Relaxed structures: Ag4B4TeSSe6

In Ag4B4TeSSe6, every Ag atom was replaced by Li, Cu or Au. Each began in the structure of Ag4B4TeSSe6, and the atoms and the lattice relaxed within its symmetry.

Ag4B4TeSSe6 (P1), relaxed in HSE06 (VASP) (doubtful: the result may have an error that comes from the set-up or the analysis):
16
Lattice="-0.049 -5.6936 -0.0363 -5.2999 2.8035 0.3961 0.0721 -2.9038 -10.1452" pbc="T T T"
Ag -1.803 -2.827 -9.495
S -3.503 -4.401 -8.035
B -4.905 -3.111 -7.764
Se -1.367 -6.84 -7.526
B -3.029 -5.799 -6.792
Se -4.461 -1.557 -6.448
Ag -1.072 -2.965 -5.57
Se -2.722 -4.899 -4.929
Ag -4.245 -2.838 -4.19
Se -0.756 -1.5 -3.422
B -2.264 -0.136 -3.067
Se -3.879 -1.148 -2.239
B -0.293 -2.956 -2.043
Se -1.817 -4.328 -1.754
Ag -3.504 -2.762 -0.143
Te -5.31 0.899 0.382

Ag4B4TeSSe6 (P1), relaxed in BEEF-vdW (VASP) (doubtful: the result may have an error that comes from the set-up or the analysis):
16
Lattice="-0.0739 -5.7958 -0.0589 -5.273 2.8317 0.4422 0.1082 -2.9944 -10.4025" pbc="T T T"
Ag -1.726 -2.79 -9.797
S -3.414 -4.516 -8.204
B -4.849 -3.254 -7.935
Se -1.331 -7.044 -7.689
B -3.006 -5.956 -6.979
Se -4.478 -1.611 -6.66
Ag -1.122 -3.072 -5.598
Se -2.776 -5.069 -5.059
Ag -4.183 -2.814 -4.342
Se -0.671 -1.519 -3.495
B -2.228 -0.185 -3.132
Se -3.832 -1.23 -2.247
B -0.28 -3.028 -2.117
Se -1.868 -4.391 -1.882
Ag -3.546 -2.86 -0.049
Te -0.064 -1.985 -0.024

Li4B4TeSSe6 (P1), relaxed in PBEsol (VASP) (doubtful: the result may have an error that comes from the set-up or the analysis):
16
Lattice="-0.0354 -5.6328 -0.0268 -5.1211 2.7838 0.4609 0.2325 -2.8605 -9.7463" pbc="T T T"
Li -1.827 -2.841 -9.072
S -3.296 -4.346 -7.747
B -4.634 -3.022 -7.39
Se -1.253 -6.783 -7.284
B -2.839 -5.715 -6.469
Se -4.205 -1.559 -5.969
Li -0.958 -2.92 -5.494
Se -2.504 -4.727 -4.689
Li -3.969 -2.899 -3.82
Se -0.67 -1.516 -3.398
B -2.11 -0.123 -2.913
Se -3.667 -1.168 -2.044
B -0.223 -2.901 -1.945
Se -1.679 -4.299 -1.544
Li -3.139 -2.737 -0.085
Te -5.12 1.068 0.452

Li4B4TeSSe6 (P1), relaxed in r2SCAN (VASP) (doubtful: the result may have an error that comes from the set-up or the analysis):
16
Lattice="-0.0367 -5.637 -0.0219 -5.1927 2.7848 0.4207 0.1592 -2.8537 -9.7973" pbc="T T T"
Te -5.03 -1.805 -9.382
Li -1.861 -2.834 -9.098
S -3.383 -4.345 -7.817
B -4.741 -3.022 -7.463
Se -1.293 -6.784 -7.294
B -2.907 -5.707 -6.519
Se -4.295 -1.548 -6.044
Li -0.973 -2.923 -5.498
Se -2.571 -4.712 -4.73
Li -4.108 -2.912 -3.9
Se -0.729 -1.51 -3.404
B -2.186 -0.11 -2.947
Se -3.774 -1.164 -2.125
B -0.264 -2.907 -1.955
Se -1.734 -4.304 -1.553
Li -3.253 -2.73 -0.16

Li4B4TeSSe6 (P1), relaxed in BEEF-vdW (VASP) (doubtful: the result may have an error that comes from the set-up or the analysis):
16
Lattice="-0.0375 -5.6323 -0.0218 -5.2656 2.7827 0.3785 0.0782 -2.8501 -9.832" pbc="T T T"
Te -5.185 -1.793 -9.457
Li -1.946 -2.842 -9.104
S -3.494 -4.348 -7.889
B -4.867 -3.028 -7.536
Se -1.369 -6.794 -7.323
B -3.004 -5.697 -6.57
Se -4.415 -1.545 -6.096
Li -1.026 -2.915 -5.53
Se -2.649 -4.686 -4.769
Li -4.208 -2.891 -3.956
Se -0.76 -1.508 -3.437
B -2.244 -0.11 -2.977
Se -3.853 -1.178 -2.171
B -0.288 -2.906 -1.963
Se -1.778 -4.307 -1.551
Li -3.332 -2.714 -0.215

Cu4B4TeSSe6 (P1), relaxed in PBEsol (VASP) (doubtful: the result may have an error that comes from the set-up or the analysis):
16
Lattice="-0.023 -5.2024 -0.0142 -5.4817 2.5918 0.0443 -0.5174 -2.6109 -9.3762" pbc="T T T"
Te -5.966 -1.534 -9.332
Cu -2.42 -2.683 -8.765
S -4.036 -3.969 -7.84
B -5.513 -2.77 -7.493
Se -1.823 -6.354 -7.051
B -3.483 -5.23 -6.461
Se -5.011 -1.376 -6.021
Cu -1.352 -2.673 -5.301
Se -3.031 -4.201 -4.699
Cu -4.687 -2.654 -4.075
Se -0.99 -1.366 -3.372
B -2.567 -0.066 -2.954
Se -4.21 -1.162 -2.333
B -0.438 -2.688 -1.869
Se -2.023 -3.953 -1.442
Cu -3.642 -2.457 -0.436

Cu4B4TeSSe6 (P1), relaxed in r2SCAN (VASP) (doubtful: the result may have an error that comes from the set-up or the analysis):
16
Lattice="-0.025 -5.2499 -0.0151 -5.5033 2.6134 0.0566 -0.5007 -2.6363 -9.4386" pbc="T T T"
Te -5.979 -1.559 -9.382
Cu -2.403 -2.705 -8.808
S -4.042 -4.009 -7.882
B -5.518 -2.795 -7.534
Se -1.815 -6.404 -7.088
B -3.486 -5.279 -6.495
Se -5.013 -1.393 -6.056
Cu -1.344 -2.702 -5.334
Se -3.035 -4.245 -4.725
Cu -4.699 -2.68 -4.088
Se -0.989 -1.38 -3.389
B -2.569 -0.068 -2.972
Se -4.222 -1.163 -2.342
B -0.44 -2.712 -1.883
Se -2.023 -3.991 -1.461
Cu -3.674 -2.494 -0.438

Cu4B4TeSSe6 (P1), relaxed in BEEF-vdW (VASP) (doubtful: the result may have an error that comes from the set-up or the analysis):
16
Lattice="-0.0281 -5.3426 -0.0168 -5.5417 2.6569 0.0923 -0.4487 -2.6858 -9.5964" pbc="T T T"
Te -5.959 -1.615 -9.507
Cu -2.362 -2.77 -8.941
S -4.042 -4.086 -7.964
B -5.513 -2.852 -7.626
Se -1.794 -6.5 -7.204
B -3.483 -5.373 -6.585
Se -5.009 -1.422 -6.146
Cu -1.333 -2.747 -5.418
Se -3.033 -4.343 -4.789
Cu -4.705 -2.724 -4.129
Se -0.981 -1.405 -3.427
B -2.564 -0.071 -3.008
Se -4.234 -1.167 -2.356
B -0.43 -2.758 -1.917
Se -2.018 -4.063 -1.497
Cu -3.702 -2.534 -0.416

Au4B4TeSSe6 (P1), relaxed in PBEsol (VASP) (doubtful: the result may have an error that comes from the set-up or the analysis):
16
Lattice="-0.0991 -5.7304 -0.21 -5.0428 2.7817 0.494 0.0705 -3.2322 -10.2317" pbc="T T T"
Au -3.881 -6.193 -9.949
Au -1.578 -2.355 -9.719
S -3.045 -4.708 -8.259
B -4.518 -3.546 -7.892
Se -1.14 -7.373 -7.589
B -2.763 -6.187 -7.046
Se -4.332 -1.808 -6.753
Se -2.833 -5.289 -5.147
Au -1.471 -3.266 -5.097
Au -4.184 -2.319 -4.379
Se -0.435 -1.592 -3.571
B -2.031 -0.382 -3.103
B -0.164 -3.131 -2.191
Se -1.859 -4.415 -2.122
Se -3.548 -1.475 -2.127
Te -0.297 -2.11 -0.137

Au4B4TeSSe6 (P1), relaxed in r2SCAN (VASP) (doubtful: the result may have an error that comes from the set-up or the analysis):
16
Lattice="-0.1149 -5.8267 -0.1633 -5.1073 2.8115 0.4965 0.1031 -3.1995 -10.3449" pbc="T T T"
Au -3.962 -6.264 -9.96
Au -1.571 -2.272 -9.837
S -3.101 -4.75 -8.301
B -4.563 -3.545 -7.962
Se -1.138 -7.39 -7.654
B -2.787 -6.235 -7.078
Se -4.338 -1.807 -6.816
Se -2.831 -5.346 -5.17
Au -1.497 -3.305 -5.083
Au -4.218 -2.285 -4.433
Se -0.46 -1.615 -3.576
B -2.053 -0.368 -3.142
B -0.17 -3.175 -2.204
Se -3.592 -1.454 -2.174
Se -1.857 -4.503 -2.098
Te -0.282 -2.168 -0.133

Au4B4TeSSe6 (P1), relaxed in BEEF-vdW (VASP) (doubtful: the result may have an error that comes from the set-up or the analysis):
16
Lattice="-0.1222 -5.9006 -0.1492 -5.1611 2.8402 0.5057 0.1222 -3.2109 -10.4839" pbc="T T T"
Au -3.995 -6.335 -10.076
Au -1.572 -2.299 -9.976
S -3.121 -4.788 -8.376
B -4.594 -3.58 -8.054
Se -1.134 -7.448 -7.734
B -2.807 -6.287 -7.159
Se -4.374 -1.803 -6.925
Se -2.874 -5.412 -5.22
Au -1.502 -3.339 -5.143
Au -4.253 -2.302 -4.498
Se -0.455 -1.62 -3.596
B -2.069 -0.364 -3.182
B -0.171 -3.207 -2.226
Se -3.621 -1.454 -2.194
Se -1.883 -4.543 -2.13
Te -0.3 -2.22 -0.12

Au4B4TeSSe6 (P1), held on the lattice of Ag4B4TeSSe6, relaxed in HSE06 (VASP) (doubtful: the result may have an error that comes from the set-up or the analysis):
16
Lattice="-0.0489 -5.6939 -0.0361 -5.2998 2.8037 0.3962 0.0725 -2.9035 -10.1454" pbc="T T T"
Au -1.637 -2.1 -9.696
S -3.271 -4.428 -8.055
B -4.772 -3.25 -7.797
Se -1.22 -7.037 -7.419
B -2.921 -5.914 -6.855
Se -4.511 -1.561 -6.645
Au -1.446 -3.084 -5.121
Se -2.861 -5.069 -4.954
Au -4.351 -2.268 -4.323
Se -0.528 -1.478 -3.465
B -2.156 -0.258 -3.099
B -0.173 -3.014 -2.086
Se -3.751 -1.285 -2.122
Se -1.854 -4.289 -1.963
Te -0.201 -2.048 -0.024
Au -3.974 -2.889 0.192

Au4B4TeSSe6 (P1), held on the lattice of Ag4B4TeSSe6, relaxed in PBEsol (VASP) (doubtful: the result may have an error that comes from the set-up or the analysis):
16
Lattice="-0.0687 -5.6032 -0.0626 -5.2418 2.7425 0.3616 -0.0264 -2.9035 -10.105" pbc="T T T"
Au -1.68 -2.127 -9.679
S -3.281 -4.38 -8.092
B -4.81 -3.26 -7.81
Se -1.289 -7.022 -7.404
B -2.965 -5.861 -6.89
Se -4.575 -1.556 -6.671
Au -1.5 -3.074 -5.085
Se -2.952 -5.02 -4.975
Au -4.343 -2.228 -4.352
Se -0.516 -1.448 -3.499
B -2.167 -0.279 -3.102
B -0.196 -2.967 -2.097
Se -3.733 -1.332 -2.117
Se -1.907 -4.205 -2.002
Te -0.268 -2.002 -0.026
Au -3.925 -2.886 0.184

Au4B4TeSSe6 (P1), held on the lattice of Ag4B4TeSSe6, relaxed in r2SCAN (VASP) (doubtful: the result may have an error that comes from the set-up or the analysis):
16
Lattice="-0.0645 -5.6975 -0.0518 -5.2598 2.7917 0.403 0.0575 -2.9326 -10.219" pbc="T T T"
Au -3.973 -5.887 -9.899
Au -1.642 -2.081 -9.774
S -3.216 -4.439 -8.143
B -4.735 -3.282 -7.872
Se -1.2 -7.084 -7.486
B -2.886 -5.939 -6.937
Se -4.498 -1.574 -6.741
Au -1.494 -3.126 -5.051
Se -2.889 -5.106 -5.021
Au -4.331 -2.187 -4.401
Se -0.494 -1.482 -3.504
B -2.141 -0.282 -3.126
B -0.172 -3.042 -2.126
Se -3.716 -1.338 -2.149
Se -1.876 -4.311 -2.003
Te -0.256 -2.084 -0.054

Au4B4TeSSe6 (P1), held on the lattice of Ag4B4TeSSe6, relaxed in BEEF-vdW (VASP) (doubtful: the result may have an error that comes from the set-up or the analysis):
16
Lattice="-0.0749 -5.7965 -0.0589 -5.273 2.8311 0.4422 0.1076 -2.9948 -10.4013" pbc="T T T"
Au -3.974 -6.026 -10.017
Au -1.599 -2.145 -9.943
S -3.177 -4.527 -8.254
B -4.697 -3.36 -7.986
Se -1.154 -7.202 -7.612
B -2.854 -6.044 -7.054
Se -4.478 -1.605 -6.877
Se -2.897 -5.217 -5.106
Au -1.485 -3.19 -5.107
Au -4.323 -2.204 -4.483
Se -0.469 -1.507 -3.536
B -2.13 -0.291 -3.17
B -0.165 -3.103 -2.169
Se -3.708 -1.359 -2.177
Se -1.891 -4.388 -2.052
Te -0.277 -2.161 -0.06
